Relaxed crystal structures

Zr2ZnGa2 (P4/mbm), relaxed in r2SCAN:
{"group": "P4/mbm", "cell": {"a": 6.693, "c": 4.043}, "sites": [["Zn", "2a", 0, 0, 0], ["Zr", "4h", 0.1747, 0.6747, 0.5], ["Ga", "4g", 0.3705, 0.8705, 0]]}
